Relaxed structures: Fm-3m K2PtCl6(110) on Pm-3m BaSnO3(110)

1 cell of K2PtCl6(110) on 3 of BaSnO3(110), with [1-10] along [1-11]; the film is strained by +4.5% and +4.5% in the plane and −2.3% along its normal. The learned potential PET-MAD placed the film on the substrate, for up to three pairs of terminations. DFT then relaxed up to 6 Å on each side of the interface, with the rest of the substrate held and the rest of the film rigid, and the same atoms of each slab alone.

The interface (21 Ba, 36 Cl, 12 K, 63 O, 6 Pt and 21 Sn atoms), relaxed in r2SCAN+rVV10:
159
Lattice="4.1233 5.8312 0 -8.2465 5.8312 0 0 0 56" pbc="T T F"
O -6.184 4.471 7.524
O -2.061 4.47 7.524
O 2.063 4.471 7.524
Ba -4.122 5.684 8.532
Ba 0.001 5.684 8.532
Ba -4.122 11.515 8.532
O 0.001 2.621 8.676
O -4.122 8.452 8.676
O 0.001 8.452 8.676
Sn -2.06 2.974 8.773
Sn 2.063 2.974 8.773
Sn -2.06 8.805 8.773
O -6.185 7.136 9.972
O -2.061 7.136 9.972
O 2.062 7.136 9.972
O -2.065 4.23 10.344
O 2.058 4.23 10.344
O -2.065 10.061 10.344
O -0.001 0.017 11.603
Sn -6.185 5.826 11.607
O -4.124 5.848 11.603
Sn -2.062 5.826 11.607
O -0.001 5.848 11.603
Sn 2.061 5.826 11.607
Ba -0.002 2.889 11.654
Ba -4.126 8.72 11.654
Ba -0.003 8.72 11.654
O -2.062 1.458 13.076
O -6.185 4.373 13.076
O -2.062 4.373 13.076
O 2.062 4.373 13.076
O -6.185 7.289 13.076
O -2.062 7.289 13.076
Ba 0 0 14.534
O -4.123 2.916 14.534
Sn -2.062 2.916 14.534
O 0 2.916 14.534
Sn 2.062 2.916 14.534
Ba -4.123 5.831 14.534
Ba 0 5.831 14.534
O -4.123 8.747 14.534
Sn -2.062 8.747 14.534
O -2.062 1.458 15.992
O -6.185 4.373 15.992
O -2.062 4.373 15.992
O 2.062 4.373 15.992
O -6.185 7.289 15.992
O -2.062 7.289 15.992
O 0 0 17.449
Ba -4.123 2.916 17.449
Ba 0 2.916 17.449
Sn -6.185 5.831 17.449
O -4.123 5.831 17.449
Sn -2.062 5.831 17.449
O 0 5.831 17.449
Sn 2.062 5.831 17.449
Ba -4.123 8.747 17.449
O -2.062 1.458 18.907
O -6.185 4.373 18.907
O -2.062 4.373 18.907
O 2.062 4.373 18.907
O -6.185 7.289 18.907
O -2.062 7.289 18.907
Ba 0 0 20.365
O -4.123 2.916 20.365
Sn -2.062 2.916 20.365
O 0 2.916 20.365
Sn 2.062 2.916 20.365
Ba -4.123 5.831 20.365
Ba 0 5.831 20.365
O -4.123 8.747 20.365
Sn -2.062 8.747 20.365
O -2.062 1.458 21.823
O -6.185 4.373 21.823
O -2.062 4.373 21.823
O 2.062 4.373 21.823
O -6.185 7.289 21.823
O -2.062 7.289 21.823
Ba 0.001 2.893 23.242
O -0.01 0.019 23.293
Sn -6.19 5.823 23.291
O -4.114 5.84 23.305
Sn -2.05 5.845 23.295
Sn 2.054 5.829 23.283
O 0.001 5.854 23.257
Ba -4.118 8.721 23.27
Ba -0.008 8.727 23.264
O -2.07 10.061 24.538
O -2.01 4.295 24.609
O 2.02 4.276 24.594
O -6.168 7.159 24.887
O -2.042 7.185 24.908
O 2.029 7.166 24.884
Sn -2.044 2.964 26.107
Sn 2.043 2.962 26.122
O -4.137 8.544 26.142
O 0.018 8.598 26.116
O -0.001 2.567 26.206
Sn -2.062 8.848 26.174
Ba -4.094 5.708 26.254
Ba -4.172 11.501 26.326
Ba 0.009 5.761 26.38
O -6.209 4.639 27.279
O -1.914 4.344 27.47
O 1.992 4.368 27.46
Cl -2.177 7.236 28.381
Cl -3.914 3.73 29.193
Cl 0.685 6.512 29.94
K -0.928 3.78 29.95
Pt -1.079 8.02 30.327
K -5.176 6.321 30.474
Cl -2.842 9.506 30.627
Cl -2.229 6.347 31.567
Cl 0.034 0.839 31.904
Cl 1.995 3.482 31.879
Cl -0.112 8.799 32.243
Pt 1.03 2.163 33.549
Cl -0.851 3.533 33.553
K 1.143 6.276 33.567
Cl -5.32 6.621 33.592
K -3.104 9.34 33.707
Cl 0.085 0.791 35.195
Cl 2.008 3.54 35.182
Cl -4.176 3.524 35.277
Cl -1.979 6.611 35.288
K -1.025 3.622 36.905
K -5.135 6.525 36.906
Cl 0.89 6.628 36.907
Pt -1.016 7.989 36.904
Cl -2.925 9.35 36.903
Cl -4.177 3.54 38.518
Cl -1.976 6.622 38.532
Cl 0.082 0.779 38.624
Cl 2.009 3.525 38.613
Pt 1.045 2.158 40.24
Cl -0.863 3.519 40.239
K 1.05 6.525 40.242
Cl -5.295 6.628 40.243
K -3.087 9.453 40.241
Cl 0.085 0.791 41.868
Cl -4.176 3.524 41.95
Cl 2.008 3.54 41.855
Cl -1.979 6.611 41.961
K -1.018 3.615 43.547
K -5.15 6.523 43.553
Cl 0.9 6.648 43.556
Pt -1.012 7.988 43.589
Cl -2.925 9.327 43.558
Cl 0.083 0.793 45.22
Cl -4.192 3.515 45.245
Cl 2.002 3.499 45.206
Cl -1.956 6.645 45.257
K 1.3 6.334 46.719
K -3.342 9.633 46.721
Cl -0.862 3.505 46.837
Cl -5.292 6.637 46.846
Pt 1.046 2.155 46.869
Cl 0.062 0.778 48.471
Cl 2.028 3.552 48.456

The strained slab of Fm-3m K2PtCl6(110) alone (36 Cl, 12 K and 6 Pt atoms), relaxed in r2SCAN+rVV10:
54
Lattice="4.1233 5.8312 0 -8.2465 5.8312 0 0 0 33.6" pbc="T T F"
Cl -4.208 3.58 6.912
Cl -1.968 6.597 6.916
Cl 0.921 6.711 8.54
Pt -1.024 8.004 8.507
Cl -2.969 9.297 8.541
K -1.346 3.809 8.628
K -4.832 6.37 8.633
Cl 0.105 0.803 10.133
Cl 1.969 3.522 10.12
Cl -4.223 3.558 10.157
Cl -1.947 6.623 10.16
Pt 1.038 2.17 11.779
Cl -0.883 3.494 11.8
K 1.053 6.523 11.8
Cl -5.287 6.678 11.808
K -3.107 9.475 11.801
Cl 0.078 0.803 13.419
Cl 2.001 3.551 13.406
Cl -4.184 3.536 13.501
Cl -1.987 6.622 13.511
K -1.032 3.633 15.128
K -5.142 6.536 15.13
Cl 0.883 6.639 15.131
Pt -1.024 8 15.128
Cl -2.932 9.362 15.127
Cl -4.184 3.551 16.742
Cl 0.075 0.791 16.848
Cl 2.001 3.536 16.837
Cl -1.984 6.634 16.756
Pt 1.038 2.169 18.465
Cl -0.87 3.531 18.463
K 1.043 6.536 18.466
Cl -5.302 6.639 18.467
K -3.094 9.464 18.465
Cl 0.078 0.803 20.093
Cl 2.001 3.551 20.079
Cl -4.184 3.536 20.174
Cl -1.987 6.622 20.184
K -1.026 3.626 21.771
K -5.157 6.535 21.777
Cl 0.893 6.66 21.78
Pt -1.019 7.999 21.813
Cl -2.932 9.339 21.782
Cl 0.076 0.804 23.444
Cl 1.994 3.511 23.43
Cl -4.199 3.527 23.469
Cl -1.963 6.657 23.481
K 1.293 6.346 24.943
K -3.35 9.644 24.945
Pt 1.038 2.166 25.093
Cl -0.87 3.517 25.061
Cl -5.3 6.649 25.07
Cl 0.054 0.79 26.695
Cl 2.021 3.564 26.68
